Relaxed structures from a DFT study of the C vacancy at the C core of the basal 90° Shockley partial in SiC (P63mc)

They can include metastable forms and reference structures, such as a clean host or a free molecule. Learned potentials proposed many of the starting structures, and made any amorphous part.

The defect in the dipole's cell (C447Si448, charge -2), relaxed in r2SCAN:
895
Lattice="19.5527 -20.1928 -1.5565 17.7566 20.1928 1.5522 0 0 12.3107" pbc="T T T"
C 8.877 -5.477 -0.057
C 10.576 -2.895 -0.056
C 17.576 -17.964 -0.011
Si 19.371 -17.344 -0.005
C 19.454 -15.449 -0.007
Si 15.939 -14.79 -0.009
Si 21.247 -14.829 -0.007
C 15.968 -12.899 -0.01
C 21.283 -12.924 -0.01
Si 14.204 -12.263 -0.012
Si 19.513 -12.288 -0.01
Si 24.857 -12.325 -0.017
C 14.2 -10.39 -0.014
C 19.52 -10.396 -0.012
C 24.866 -10.408 -0.013
Si 12.424 -9.768 -0.015
Si 17.741 -9.761 -0.012
Si 23.085 -9.763 -0.012
Si 28.432 -9.773 -0.015
C 12.404 -7.895 -0.022
C 17.719 -7.869 -0.014
C 23.076 -7.85 -0.011
C 28.44 -7.839 -0.008
Si 8.88 -7.321 -0.032
Si 14.163 -7.26 -0.018
Si 19.488 -7.24 -0.013
Si 24.858 -7.205 -0.009
Si 30.232 -7.213 -0.016
C 14.121 -5.388 -0.019
C 19.436 -5.35 -0.013
C 24.83 -5.29 -0.005
C 30.257 -5.293 -0.02
Si 5.401 -4.812 -0.012
Si 10.596 -4.768 -0.044
Si 15.865 -4.735 -0.016
Si 21.2 -4.707 -0.013
Si 32.078 -4.692 -0.01
Si 26.618 -4.623 0.03
C 5.473 -2.935 0
C 15.77 -2.849 -0.012
C 21.09 -2.812 -0.016
C 32.158 -2.785 -0.015
Si 3.785 -2.242 0.021
Si 13.973 -2.23 -0.018
Si 19.267 -2.196 -0.013
Si 24.644 -2.118 0.009
Si 30.372 -2.108 -0.028
C 13.791 -0.353 0.017
C 19.067 -0.311 -0.01
C 36.005 -0.304 -0.002
C 26.565 -2.686 0.09
C 4.058 -0.354 0.079
Si 5.967 0.217 0.122
Si 27.172 0.539 0.369
Si 9.313 0.079 1.266
C 8.052 -3.009 1.385
Si 25.083 0.536 1.4
C 8.957 2.053 1.448
C 20.228 -17.981 1.537
C 22.12 -15.47 1.534
C 16.805 -15.429 1.529
Si 23.926 -14.864 1.527
Si 18.586 -14.808 1.53
C 13.325 -12.875 1.528
C 18.622 -12.911 1.529
C 23.955 -12.947 1.525
Si 16.856 -12.276 1.527
Si 22.181 -12.302 1.528
C 11.546 -10.398 1.524
C 16.857 -10.393 1.525
C 22.191 -10.399 1.528
C 27.539 -10.419 1.524
Si 9.771 -9.789 1.523
Si 15.08 -9.763 1.524
Si 20.408 -9.763 1.527
Si 25.761 -9.765 1.526
C 9.759 -7.926 1.512
C 15.058 -7.882 1.52
C 20.391 -7.863 1.527
C 25.761 -7.839 1.529
Si 11.514 -7.28 1.511
Si 16.819 -7.248 1.523
Si 22.167 -7.229 1.528
Si 27.547 -7.196 1.535
C 6.248 -5.454 1.524
C 11.483 -5.41 1.501
C 16.769 -5.365 1.523
C 22.12 -5.333 1.528
C 27.556 -5.273 1.546
Si 8.019 -4.839 1.459
Si 13.225 -4.758 1.514
Si 18.523 -4.722 1.525
Si 23.892 -4.679 1.531
Si 29.382 -4.66 1.533
C 13.148 -2.878 1.521
C 18.414 -2.831 1.526
C 23.779 -2.784 1.533
C 29.453 -2.761 1.534
Si 11.367 -2.269 1.499
Si 16.605 -2.21 1.528
Si 21.941 -2.176 1.528
Si 33.113 -2.174 1.529
C 16.405 -0.326 1.547
C 21.702 -0.293 1.525
C 33.355 -0.28 1.502
Si 19.9 0.328 1.532
Si 35.158 0.337 1.526
Si 29.925 0.396 1.525
C 14.395 2.181 1.543
C 19.733 2.221 1.535
C 24.915 2.388 1.549
Si 10.745 2.717 1.511
Si 16.158 2.819 1.538
Si 21.474 2.866 1.535
Si 31.858 2.898 1.545
C 10.686 4.638 1.53
C 5.252 4.683 1.541
C 16.074 4.713 1.537
C 21.402 4.75 1.542
C 31.92 4.785 1.544
Si 7.066 5.279 1.51
Si 12.466 5.298 1.533
Si 17.841 5.354 1.539
Si 23.15 5.407 1.549
Si 28.428 5.466 1.548
C 7.08 7.213 1.529
C 12.443 7.217 1.538
C 17.801 7.25 1.541
C 23.121 7.285 1.547
C 28.427 7.33 1.542
Si 10.653 7.838 1.536
Si 16.013 7.866 1.541
Si 21.343 7.889 1.544
Si 26.652 7.927 1.548
C 10.657 9.763 1.541
C 16.006 9.763 1.544
C 21.328 9.765 1.544
C 26.643 9.786 1.539
Si 14.227 10.396 1.543
Si 19.557 10.396 1.544
Si 24.868 10.395 1.542
C 14.248 12.305 1.547
C 19.567 12.284 1.547
C 24.864 12.26 1.539
Si 16.037 12.927 1.548
Si 21.343 12.9 1.545
C 21.378 14.776 1.549
C 2.876 -2.875 1.552
Si 6.363 -2.362 1.552
Si 27.661 -2.094 1.607
C 11.143 -0.406 1.55
C 1.338 -0.32 1.555
Si 3.156 0.294 1.573
Si 14.569 0.285 1.56
C 3.353 2.187 1.558
C 30.083 2.291 1.559
Si 5.192 2.776 1.551
Si 26.665 2.995 1.6
C 26.668 4.85 1.573
C 16.089 14.821 1.552
Si 17.887 15.448 1.553
C 17.996 17.343 1.561
Si 16.252 17.993 1.556
C 28.155 -0.239 1.738
C 6.722 -0.529 1.807
C 8.233 -0.541 2.604
Si 8.777 -2.363 2.934
C 12.407 -7.903 3.048
Si 8.877 -7.321 3.047
C 8.868 -5.468 3.025
Si 10.604 -4.803 3.041
C 10.559 -2.919 3.044
Si 24.686 -2.122 3.041
C 24.419 -0.238 2.997
C 30.817 -0.248 3.016
Si 22.562 0.36 3.043
Si 7.946 2.695 2.989
C 7.955 4.628 3.036
C 17.572 -17.963 3.069
Si 19.368 -17.343 3.074
C 19.452 -15.448 3.071
Si 15.95 -14.777 3.069
Si 21.245 -14.828 3.072
C 15.975 -12.892 3.068
C 21.282 -12.924 3.068
Si 14.206 -12.266 3.068
Si 19.512 -12.289 3.068
Si 24.858 -12.324 3.063
C 14.202 -10.393 3.064
C 19.519 -10.396 3.067
C 24.867 -10.407 3.066
Si 12.426 -9.773 3.059
Si 17.739 -9.762 3.065
Si 23.085 -9.763 3.066
Si 28.431 -9.772 3.066
C 17.717 -7.871 3.063
C 23.076 -7.85 3.066
C 28.439 -7.838 3.075
Si 14.165 -7.266 3.055
Si 19.486 -7.241 3.065
Si 24.858 -7.206 3.068
Si 30.232 -7.213 3.076
C 14.123 -5.393 3.051
C 19.434 -5.352 3.065
C 24.832 -5.294 3.067
C 30.259 -5.293 3.084
Si 5.403 -4.816 3.074
Si 15.865 -4.737 3.06
Si 21.198 -4.709 3.066
Si 32.084 -4.7 3.076
Si 26.621 -4.625 3.075
C 5.476 -2.944 3.096
C 15.765 -2.847 3.064
C 21.084 -2.817 3.065
C 32.178 -2.804 3.08
C 26.574 -2.691 3.078
Si 3.774 -2.25 3.094
Si 13.965 -2.237 3.064
Si 19.264 -2.198 3.065
Si 30.41 -2.113 3.071
C 3.953 -0.353 3.125
C 13.705 -0.358 3.118
C 19.059 -0.314 3.064
C 35.992 -0.302 3.077
Si 11.81 0.22 3.148
Si 0.499 0.319 3.096
Si 17.255 0.312 3.071
Si 32.561 0.362 3.054
C 6.063 2.124 3.086
C 11.667 2.118 3.082
C 17.082 2.206 3.072
C 22.362 2.247 3.076
C 32.709 2.258 3.078
C 27.529 2.38 3.147
Si 2.491 2.823 3.099
Si 13.455 2.776 3.078
Si 18.831 2.843 3.072
Si 24.075 2.932 3.098
Si 34.485 2.873 3.079
Si 29.278 3.004 3.093
C 13.381 4.678 3.075
C 18.748 4.731 3.076
C 24.035 4.803 3.099
C 29.301 4.856 3.083
Si 9.76 5.26 3.062
Si 15.158 5.33 3.076
Si 20.504 5.375 3.08
Si 31.07 5.444 3.082
Si 25.786 5.451 3.106
C 9.759 7.198 3.075
C 15.124 7.237 3.079
C 20.466 7.263 3.082
C 25.772 7.316 3.09
Si 7.979 7.846 3.071
Si 13.331 7.852 3.079
Si 18.684 7.877 3.08
Si 23.996 7.91 3.085
Si 29.31 7.932 3.081
C 13.331 9.762 3.082
C 18.671 9.764 3.082
C 23.983 9.774 3.08
Si 11.551 10.41 3.081
Si 16.897 10.397 3.082
Si 22.211 10.394 3.082
C 11.565 12.338 3.085
C 16.914 12.295 3.086
C 22.213 12.271 3.083
Si 13.363 12.946 3.085
Si 18.696 12.917 3.086
Si 23.988 12.879 3.078
C 13.406 14.848 3.087
C 18.745 14.805 3.091
Si 20.533 15.426 3.091
Si 15.217 15.465 3.09
C 15.321 17.364 3.091
Si 18.905 17.977 3.101
Si 5.752 0.233 3.177
Si 27.877 0.567 3.443
Si 8.307 0.202 4.35
C 8.042 -3.013 4.528
Si 29.969 0.543 4.473
C 8.791 2.074 4.528
C 20.227 -17.98 4.613
C 22.12 -15.468 4.611
C 16.803 -15.432 4.608
Si 23.926 -14.861 4.608
Si 18.585 -14.81 4.611
C 13.322 -12.882 4.607
C 18.622 -12.912 4.608
C 23.955 -12.946 4.603
Si 16.856 -12.276 4.607
Si 22.181 -12.302 4.607
C 11.549 -10.399 4.6
C 16.857 -10.393 4.605
C 22.191 -10.399 4.606
C 27.538 -10.42 4.603
Si 9.771 -9.795 4.599
Si 15.08 -9.763 4.602
Si 20.409 -9.763 4.605
Si 25.761 -9.765 4.605
C 9.761 -7.936 4.585
C 15.056 -7.882 4.598
C 20.392 -7.861 4.604
C 25.76 -7.837 4.608
Si 11.521 -7.304 4.585
Si 16.818 -7.249 4.601
Si 22.169 -7.227 4.605
Si 27.543 -7.187 4.614
C 6.248 -5.466 4.606
C 11.499 -5.446 4.574
C 16.768 -5.366 4.6
C 22.126 -5.328 4.604
C 27.533 -5.249 4.625
Si 8.013 -4.863 4.569
Si 13.238 -4.783 4.594
Si 18.522 -4.724 4.602
Si 23.904 -4.673 4.604
Si 29.337 -4.609 4.61
C 2.873 -2.87 4.631
C 13.175 -2.908 4.598
C 18.414 -2.832 4.603
C 23.814 -2.769 4.595
C 29.336 -2.633 4.606
Si 11.4 -2.354 4.611
Si 6.363 -2.302 4.632
Si 16.608 -2.212 4.603
Si 21.954 -2.174 4.596
Si 33.123 -2.175 4.611
C 1.341 -0.319 4.645
C 16.42 -0.327 4.607
C 21.707 -0.293 4.572
C 33.355 -0.281 4.609
Si 14.601 0.288 4.614
Si 19.905 0.328 4.59
Si 35.156 0.337 4.62
Si 25.123 0.387 4.597
C 3.361 2.185 4.644
C 14.41 2.183 4.608
C 19.732 2.221 4.608
C 24.963 2.286 4.63
C 30.141 2.394 4.622
Si 10.685 2.671 4.596
Si 5.204 2.773 4.643
Si 16.168 2.823 4.61
Si 21.469 2.866 4.612
Si 31.892 2.941 4.619
C 10.656 4.613 4.609
C 5.255 4.681 4.625
C 16.079 4.715 4.613
C 21.4 4.752 4.618
C 26.666 4.837 4.648
C 31.94 4.813 4.62
Si 7.067 5.278 4.597
Si 12.453 5.287 4.612
Si 17.844 5.356 4.615
Si 23.144 5.42 4.625
Si 28.428 5.455 4.631
C 7.081 7.212 4.61
C 12.437 7.211 4.616
C 17.802 7.251 4.619
C 23.118 7.293 4.624
C 28.427 7.323 4.623
Si 10.652 7.843 4.614
Si 16.014 7.867 4.617
Si 21.341 7.892 4.621
Si 26.653 7.924 4.626
C 10.656 9.766 4.619
C 16.006 9.764 4.62
C 21.327 9.767 4.621
C 26.643 9.782 4.616
Si 14.228 10.4 4.62
Si 19.556 10.397 4.622
Si 24.868 10.393 4.618
C 14.247 12.308 4.624
C 19.566 12.285 4.625
C 24.863 12.258 4.615
Si 16.036 12.928 4.625
Si 21.343 12.899 4.623
C 16.088 14.823 4.628
C 21.379 14.776 4.628
Si 17.886 15.45 4.63
C 17.992 17.347 4.637
Si 16.246 17.994 4.633
Si 27.381 -2.066 4.673
C 6.555 -0.407 4.731
Si 3.163 0.294 4.677
Si 26.671 2.977 4.674
C 11.02 -0.527 4.807
C 26.898 -0.233 4.798
C 9.484 -0.557 5.526
Si 8.965 -2.384 5.997
C 17.576 -17.964 6.145
C 19.454 -15.449 6.15
Si 15.939 -14.791 6.146
C 15.969 -12.9 6.145
C 21.283 -12.924 6.147
Si 14.205 -12.265 6.144
Si 19.513 -12.289 6.146
Si 24.858 -12.327 6.143
C 14.202 -10.393 6.141
C 19.519 -10.396 6.144
C 24.867 -10.409 6.144
Si 12.425 -9.775 6.141
Si 17.74 -9.761 6.143
Si 23.086 -9.764 6.144
Si 28.432 -9.773 6.142
C 12.406 -7.904 6.134
C 17.718 -7.87 6.14
C 23.076 -7.85 6.144
C 28.44 -7.839 6.147
Si 8.879 -7.342 6.125
Si 14.164 -7.269 6.139
Si 19.487 -7.24 6.142
Si 24.858 -7.205 6.147
Si 30.232 -7.213 6.139
C 8.883 -5.501 6.102
C 14.125 -5.396 6.138
C 19.436 -5.351 6.141
C 30.257 -5.292 6.135
Si 10.637 -4.873 6.134
Si 5.401 -4.814 6.143
Si 15.868 -4.74 6.14
Si 21.201 -4.708 6.142
Si 32.078 -4.692 6.145
C 10.651 -3.048 6.138
C 5.469 -2.936 6.149
C 15.776 -2.852 6.143
C 21.092 -2.813 6.137
C 32.158 -2.785 6.141
Si 13.984 -2.245 6.143
Si 19.271 -2.197 6.139
Si 30.373 -2.108 6.127
C 19.078 -0.312 6.137
C 24.24 -0.262 6.1
C 30.639 -0.215 6.08
Si 17.266 0.313 6.143
Si 22.496 0.35 6.124
Si 32.494 0.373 6.126
C 11.703 2.124 6.127
C 17.084 2.207 6.148
C 22.352 2.246 6.147
Si 7.959 2.707 6.115
Si 13.475 2.792 6.14
Si 18.834 2.842 6.149
C 7.961 4.634 6.137
C 13.389 4.689 6.149
Si 9.763 5.27 6.147
Si 19.371 -17.344 6.152
Si 21.247 -14.829 6.151
C 24.83 -5.291 6.15
Si 26.618 -4.623 6.186
C 26.565 -2.687 6.245
Si 3.776 -2.241 6.176
Si 24.644 -2.118 6.164
C 13.803 -0.359 6.154
C 4.017 -0.349 6.233
C 36.002 -0.304 6.154
Si 11.997 0.228 6.193
Si 0.493 0.32 6.175
C 6.093 2.135 6.198
C 32.697 2.259 6.157
C 27.517 2.357 6.226
Si 2.487 2.827 6.178
Si 24.069 2.936 6.152
Si 34.481 2.869 6.161
Si 29.27 2.952 6.176
C 18.749 4.731 6.154
C 24.032 4.805 6.157
C 29.294 4.825 6.169
Si 15.164 5.336 6.151
Si 20.505 5.374 6.157
Si 25.785 5.448 6.18
Si 31.064 5.432 6.16
C 9.76 7.203 6.152
C 15.127 7.24 6.156
C 20.467 7.262 6.159
C 25.772 7.314 6.167
Si 7.979 7.845 6.153
Si 13.334 7.853 6.154
Si 18.685 7.878 6.158
Si 23.995 7.908 6.163
Si 29.311 7.932 6.159
C 13.333 9.762 6.157
C 18.671 9.764 6.16
C 23.983 9.772 6.158
Si 11.553 10.406 6.159
Si 16.897 10.397 6.16
Si 22.21 10.392 6.16
C 11.571 12.327 6.164
C 16.914 12.296 6.163
C 22.212 12.268 6.161
Si 13.365 12.944 6.165
Si 18.696 12.918 6.164
Si 23.988 12.869 6.157
C 13.412 14.845 6.169
C 18.744 14.806 6.168
Si 20.532 15.429 6.17
Si 15.22 15.464 6.169
C 15.327 17.363 6.173
Si 18.902 17.978 6.181
Si 5.891 0.235 6.302
Si 27.172 0.539 6.525
Si 9.422 0.19 7.361
C 8.064 -3.025 7.543
Si 8.024 -4.861 7.626
Si 25.083 0.536 7.556
C 8.989 2.082 7.581
C 20.229 -17.982 7.695
C 22.12 -15.471 7.692
C 16.805 -15.43 7.685
Si 23.927 -14.866 7.688
Si 18.585 -14.808 7.686
C 13.326 -12.875 7.684
C 18.622 -12.911 7.684
C 23.954 -12.949 7.683
Si 16.856 -12.276 7.683
Si 22.181 -12.303 7.685
C 11.548 -10.399 7.682
C 16.857 -10.393 7.681
C 22.191 -10.399 7.683
C 27.54 -10.42 7.681
Si 9.77 -9.794 7.681
Si 15.08 -9.765 7.681
Si 20.408 -9.764 7.683
Si 25.762 -9.766 7.682
C 9.76 -7.934 7.672
C 15.058 -7.884 7.678
C 20.39 -7.863 7.682
C 25.761 -7.839 7.685
Si 11.522 -7.304 7.682
Si 16.82 -7.25 7.68
Si 22.167 -7.23 7.683
Si 27.548 -7.196 7.69
C 6.249 -5.459 7.677
C 11.501 -5.45 7.684
C 16.771 -5.367 7.679
C 22.12 -5.334 7.683
C 27.555 -5.273 7.702
Si 13.233 -4.77 7.679
Si 18.525 -4.724 7.68
Si 23.892 -4.68 7.686
Si 29.382 -4.66 7.689
C 2.872 -2.875 7.705
C 13.168 -2.887 7.683
C 18.421 -2.833 7.678
C 23.779 -2.784 7.688
C 29.453 -2.761 7.689
Si 6.365 -2.362 7.688
Si 11.39 -2.293 7.674
Si 16.617 -2.212 7.681
Si 21.941 -2.176 7.683
Si 33.113 -2.174 7.685
C 11.189 -0.41 7.715
C 1.331 -0.319 7.715
C 16.438 -0.327 7.68
C 21.702 -0.293 7.68
C 33.355 -0.28 7.658
Si 3.146 0.296 7.738
Si 14.625 0.29 7.693
Si 19.902 0.328 7.686
Si 35.158 0.336 7.684
Si 29.925 0.396 7.68
C 3.352 2.189 7.717
C 14.408 2.185 7.682
C 19.733 2.221 7.69
C 30.083 2.291 7.714
C 24.915 2.388 7.704
Si 10.773 2.75 7.667
Si 5.193 2.779 7.72
Si 16.166 2.824 7.687
Si 21.474 2.866 7.69
Si 31.858 2.898 7.701
C 5.252 4.685 7.704
C 10.696 4.657 7.681
C 16.079 4.717 7.691
C 21.402 4.75 7.697
C 31.921 4.784 7.699
C 26.668 4.851 7.728
Si 7.07 5.27 7.687
Si 12.475 5.31 7.691
Si 17.844 5.356 7.693
Si 23.15 5.406 7.705
Si 28.428 5.466 7.703
C 7.082 7.207 7.693
C 12.447 7.224 7.693
C 17.802 7.252 7.696
C 23.121 7.284 7.702
C 28.428 7.33 7.698
Si 10.654 7.84 7.695
Si 16.015 7.868 7.696
Si 21.343 7.889 7.699
Si 26.652 7.925 7.704
C 10.657 9.764 7.698
C 16.006 9.764 7.698
C 21.328 9.765 7.699
C 26.644 9.782 7.695
Si 14.227 10.397 7.699
Si 19.557 10.396 7.699
Si 24.866 10.389 7.697
C 14.247 12.306 7.703
C 19.567 12.285 7.702
C 24.862 12.252 7.694
Si 16.036 12.927 7.703
Si 21.343 12.899 7.701
C 16.088 14.822 7.707
C 21.379 14.776 7.704
Si 17.886 15.448 7.709
C 17.992 17.344 7.717
Si 16.249 17.994 7.712
Si 27.661 -2.094 7.762
Si 26.665 2.995 7.756
C 6.704 -0.523 7.885
C 28.155 -0.239 7.893
C 8.22 -0.522 8.556
Si 8.794 -2.302 9.112
C 17.572 -17.963 9.225
Si 19.367 -17.343 9.23
C 19.451 -15.448 9.226
Si 15.949 -14.777 9.224
Si 21.244 -14.828 9.227
C 15.975 -12.892 9.223
C 21.281 -12.924 9.224
Si 14.207 -12.266 9.224
Si 19.511 -12.288 9.224
Si 24.861 -12.329 9.218
C 14.203 -10.394 9.221
C 19.519 -10.396 9.222
C 24.868 -10.41 9.221
Si 12.427 -9.774 9.222
Si 17.74 -9.762 9.221
Si 23.086 -9.764 9.222
Si 28.433 -9.773 9.221
C 12.41 -7.905 9.22
C 17.718 -7.871 9.219
C 23.076 -7.851 9.222
C 28.44 -7.838 9.23
Si 8.877 -7.317 9.207
Si 14.166 -7.264 9.217
Si 19.487 -7.241 9.22
Si 24.858 -7.207 9.223
Si 30.232 -7.213 9.232
C 8.869 -5.465 9.187
C 14.127 -5.393 9.215
C 19.435 -5.352 9.22
C 24.832 -5.294 9.223
C 30.259 -5.293 9.24
Si 5.402 -4.819 9.227
Si 10.604 -4.789 9.203
Si 15.869 -4.737 9.218
Si 21.199 -4.71 9.221
Si 32.084 -4.7 9.231
Si 26.621 -4.625 9.23
C 5.474 -2.95 9.229
C 10.562 -2.912 9.194
C 15.782 -2.85 9.218
C 21.085 -2.817 9.22
C 32.178 -2.804 9.236
C 26.573 -2.691 9.233
Si 3.777 -2.249 9.242
Si 13.989 -2.229 9.221
Si 19.266 -2.199 9.221
Si 24.685 -2.122 9.197
Si 30.41 -2.112 9.226
C 13.805 -0.35 9.216
C 19.059 -0.315 9.219
C 35.993 -0.302 9.236
C 24.417 -0.238 9.153
C 30.817 -0.248 9.171
Si 17.257 0.311 9.226
Si 22.559 0.36 9.199
Si 32.561 0.362 9.21
C 6.08 2.108 9.238
C 11.706 2.137 9.208
C 17.08 2.206 9.226
C 22.36 2.247 9.232
C 32.708 2.257 9.234
Si 7.977 2.61 9.174
Si 13.472 2.788 9.226
Si 18.83 2.843 9.227
Si 34.485 2.873 9.235
Si 29.278 3.004 9.249
C 7.972 4.583 9.206
C 13.394 4.688 9.228
C 18.748 4.731 9.232
C 29.301 4.856 9.238
Si 9.766 5.247 9.226
Si 15.164 5.336 9.233
Si 20.504 5.374 9.235
Si 31.071 5.444 9.238
C 9.76 7.191 9.231
C 15.128 7.241 9.235
C 20.466 7.262 9.237
C 25.772 7.316 9.247
Si 7.982 7.843 9.231
Si 13.334 7.852 9.236
Si 18.685 7.878 9.236
Si 23.995 7.908 9.242
Si 29.311 7.931 9.238
C 13.331 9.763 9.238
C 18.671 9.764 9.238
C 23.983 9.772 9.237
Si 11.551 10.41 9.238
Si 16.897 10.397 9.238
Si 22.21 10.393 9.238
C 11.565 12.338 9.241
C 16.914 12.295 9.241
C 22.212 12.269 9.239
Si 13.363 12.946 9.241
Si 18.696 12.917 9.242
Si 23.988 12.874 9.234
C 13.406 14.848 9.242
C 18.744 14.805 9.246
Si 20.532 15.426 9.246
Si 15.217 15.465 9.245
C 15.32 17.364 9.248
C 3.973 -0.355 9.273
Si 5.801 0.218 9.323
Si 11.952 0.239 9.272
Si 0.501 0.318 9.257
C 27.528 2.38 9.303
Si 2.492 2.822 9.258
Si 24.074 2.931 9.254
C 24.035 4.803 9.255
Si 25.785 5.45 9.262
Si 18.902 17.978 9.257
Si 27.876 0.567 9.598
Si 8.523 -0.062 10.463
Si 29.969 0.543 10.629
C 9.761 -7.928 10.744
Si 11.516 -7.279 10.749
C 11.489 -5.411 10.742
Si 8.006 -4.837 10.727
Si 13.232 -4.756 10.749
C 8.025 -3.002 10.684
C 13.168 -2.889 10.747
Si 11.392 -2.227 10.73
C 21.702 -0.294 10.73
Si 19.898 0.327 10.749
C 8.853 1.942 10.717
C 20.229 -17.98 10.767
C 22.12 -15.47 10.764
C 16.803 -15.431 10.764
Si 23.926 -14.865 10.758
Si 18.584 -14.809 10.766
C 13.322 -12.882 10.762
C 18.621 -12.912 10.763
C 23.954 -12.949 10.756
Si 16.856 -12.275 10.763
Si 22.181 -12.303 10.761
C 11.547 -10.398 10.759
C 16.857 -10.392 10.761
C 22.191 -10.399 10.761
C 27.539 -10.422 10.756
Si 9.771 -9.789 10.756
Si 15.081 -9.762 10.759
Si 20.409 -9.763 10.76
Si 25.762 -9.766 10.76
C 15.058 -7.881 10.756
C 20.392 -7.861 10.76
C 25.76 -7.837 10.763
Si 16.82 -7.248 10.758
Si 22.169 -7.227 10.76
Si 27.543 -7.187 10.769
C 6.243 -5.466 10.76
C 16.77 -5.366 10.758
C 22.126 -5.328 10.76
C 27.533 -5.249 10.78
Si 18.523 -4.723 10.759
Si 23.903 -4.672 10.76
Si 29.337 -4.609 10.765
C 2.88 -2.87 10.784
C 18.416 -2.832 10.76
C 23.813 -2.769 10.751
C 29.335 -2.632 10.761
Si 6.354 -2.314 10.77
Si 16.61 -2.211 10.762
Si 21.952 -2.174 10.753
Si 33.124 -2.175 10.767
Si 27.381 -2.066 10.828
C 6.618 -0.44 10.845
C 11.249 -0.417 10.772
C 1.355 -0.32 10.802
C 16.423 -0.328 10.767
C 33.355 -0.282 10.765
Si 3.189 0.288 10.829
Si 14.6 0.285 10.773
Si 35.156 0.337 10.777
Si 25.123 0.387 10.752
C 3.369 2.18 10.798
C 14.408 2.184 10.766
C 19.727 2.22 10.765
C 24.962 2.286 10.785
C 30.141 2.394 10.777
Si 10.708 2.617 10.751
Si 5.217 2.755 10.793
Si 16.164 2.821 10.767
Si 21.466 2.865 10.768
Si 31.892 2.941 10.774
Si 26.671 2.977 10.83
C 10.664 4.59 10.761
C 5.26 4.669 10.779
C 16.08 4.715 10.77
C 21.399 4.751 10.774
C 26.665 4.837 10.804
C 31.94 4.813 10.775
Si 7.078 5.255 10.753
Si 12.454 5.278 10.766
Si 17.844 5.355 10.772
Si 23.144 5.419 10.781
Si 28.428 5.455 10.787
C 7.084 7.2 10.764
C 12.438 7.207 10.771
C 17.803 7.251 10.774
C 23.117 7.292 10.78
C 28.427 7.323 10.779
Si 10.653 7.837 10.77
Si 16.016 7.868 10.774
Si 21.341 7.892 10.777
Si 26.652 7.924 10.783
C 10.657 9.763 10.774
C 16.007 9.764 10.776
C 21.326 9.766 10.776
C 26.643 9.782 10.774
Si 14.228 10.399 10.776
Si 19.556 10.396 10.777
Si 24.868 10.393 10.775
C 14.247 12.308 10.779
C 19.566 12.284 10.78
C 24.864 12.259 10.772
Si 16.037 12.928 10.78
Si 21.342 12.898 10.779
C 16.088 14.822 10.783
C 21.378 14.774 10.782
Si 17.886 15.449 10.786
C 17.993 17.347 10.794
Si 16.247 17.994 10.79
C 26.897 -0.233 10.953
Si 8.884 -2.09 12.117
C 30.638 -0.215 12.235
C 24.239 -0.262 12.256
Si 11.944 0.234 12.285
Si 0.499 0.32 12.327
Si 17.247 0.311 12.31
Si 22.495 0.35 12.279
Si 32.494 0.373 12.282
C 6.107 2.117 12.349
C 11.708 2.13 12.3
C 17.077 2.205 12.309
C 22.352 2.246 12.302
C 32.696 2.259 12.312
Si 7.978 2.647 12.258
Si 2.49 2.825 12.328
Si 13.468 2.785 12.303
Si 18.829 2.84 12.307
Si 24.069 2.936 12.307
Si 34.481 2.87 12.316
Si 29.27 2.952 12.331
C 7.969 4.605 12.286
C 13.39 4.686 12.306
C 18.747 4.729 12.311
C 24.032 4.805 12.313
C 29.294 4.825 12.324
Si 9.765 5.249 12.295
Si 15.162 5.334 12.307
Si 20.504 5.373 12.313
Si 25.785 5.448 12.336
Si 31.064 5.433 12.316
C 9.761 7.192 12.307
C 15.127 7.238 12.311
C 20.466 7.262 12.315
C 25.771 7.315 12.323
Si 7.981 7.842 12.303
Si 13.333 7.848 12.309
Si 18.684 7.877 12.314
Si 23.995 7.909 12.319
Si 29.31 7.933 12.315
C 13.333 9.759 12.313
C 18.671 9.764 12.316
C 23.983 9.774 12.315
Si 11.553 10.404 12.314
Si 16.897 10.397 12.316
Si 22.21 10.392 12.315
C 11.571 12.326 12.319
C 16.914 12.296 12.319
C 22.211 12.267 12.316
Si 13.365 12.943 12.32
Si 18.696 12.918 12.319
Si 23.986 12.873 12.312
C 13.412 14.845 12.324
C 18.745 14.806 12.323
Si 20.535 15.429 12.324
Si 15.22 15.464 12.324
C 15.327 17.362 12.328
Si 18.909 17.978 12.336
C 27.517 2.356 12.381
